Relaxed structures from a DFT study of these cases:
- an inhibitor layer of 1,3-diisopropylimidazol-2-ylidene (bound by IiPr → C9H15N2* + ½ H2) on bare W(110)
- a full inhibitor layer of 1,3-diisopropylimidazol-2-ylidene (bound by IiPr → C9H15N2* + ½ H2) on bare W(110)

They can include metastable forms and reference structures, such as a clean host or a free molecule. Learned potentials proposed many of the starting structures, and made any amorphous part.

A slab (C9H15N2W84), relaxed in r2SCAN+rVV10 with the first 42 atoms held:
110
Lattice="12.9382 0 0 -5.9863 11.47 0 0 0 27.5" pbc="T T F"
W 3.862 0.273 6
W 11.586 0.819 6
W 6.373 1.365 6
W 1.159 1.912 6
W 8.883 2.458 6
W 3.669 3.004 6
W -1.545 3.55 6
W 6.179 4.096 6
W 0.965 4.643 6
W 8.69 5.189 6
W 3.476 5.735 6
W -1.738 6.281 6
W 5.986 6.827 6
W 0.772 7.374 6
W 8.497 7.92 6
W 3.283 8.466 6
W -1.931 9.012 6
W 5.793 9.558 6
W 0.579 10.104 6
W -4.635 10.651 6
W 3.09 11.197 6
W 0 0 8.235
W 7.724 0.546 8.235
W 2.51 1.092 8.235
W 10.235 1.639 8.235
W 5.021 2.185 8.235
W -0.193 2.731 8.235
W 7.531 3.277 8.235
W 2.317 3.823 8.235
W 10.042 4.37 8.235
W 4.828 4.916 8.235
W -0.386 5.462 8.235
W 7.338 6.008 8.235
W 2.124 6.554 8.235
W -3.09 7.101 8.235
W 4.635 7.647 8.235
W -0.579 8.193 8.235
W 7.145 8.739 8.235
W 1.931 9.285 8.235
W -3.283 9.832 8.235
W 4.441 10.378 8.235
W -0.772 10.924 8.235
W 3.86 0.27 10.471
W 11.584 0.817 10.478
W 6.368 1.363 10.475
W 1.157 1.903 10.472
W 8.876 2.455 10.465
W 3.669 3.003 10.476
W -1.548 3.55 10.465
W 6.185 4.102 10.483
W 0.967 4.642 10.476
W 8.694 5.194 10.479
W 3.472 5.726 10.468
W -1.729 6.277 10.454
W 5.975 6.833 10.462
W 0.774 7.376 10.474
W 8.505 7.908 10.472
W 3.285 8.47 10.486
W -1.935 8.999 10.482
W 5.787 9.574 10.467
W 0.58 10.105 10.47
W -4.634 10.637 10.48
W 3.082 11.192 10.475
W 7.729 0.534 12.635
W 2.485 1.087 12.639
W 10.205 1.668 12.603
W 5.013 2.176 12.641
W -0.204 2.738 12.632
W 7.527 3.26 12.639
W 2.309 3.81 12.645
W 10.045 4.361 12.606
W 4.815 4.905 12.637
W -0.384 5.458 12.616
W 2.125 6.54 12.638
W 4.599 7.614 12.619
W -0.566 8.197 12.624
W 7.126 8.697 12.619
W 1.952 9.29 12.649
W -0.765 10.925 12.633
W 12.893 0.045 12.705
W -3.069 7.086 12.706
W -3.265 9.887 12.709
W 4.467 10.357 12.694
W 7.328 5.965 12.756
C -4.117 8.727 14.274
C 6.948 7.452 14.712
N 7.425 8.806 14.684
H 4.884 10.52 14.726
C 5.971 10.866 14.655
C 8.101 6.55 14.779
N -3.634 7.413 14.767
H 11.891 0.352 15.188
H 6.03 7.272 15.259
H -0.99 8.233 15.354
H -1.489 5.815 15.524
H 8.122 5.751 15.509
C 6.79 9.893 15.517
H -4.413 11.167 15.68
H -2.165 9.454 15.865
C -2.855 7.394 16.052
C -1.78 8.459 16.083
H 6.132 9.341 16.198
H 9.956 5.212 16.251
C -2.25 6.02 16.283
C -5.086 10.608 16.332
H -3.6 7.605 16.835
H -4.497 9.901 16.919
H -5.57 11.306 17.016
H -1.315 8.463 17.071
H -1.769 5.999 17.262
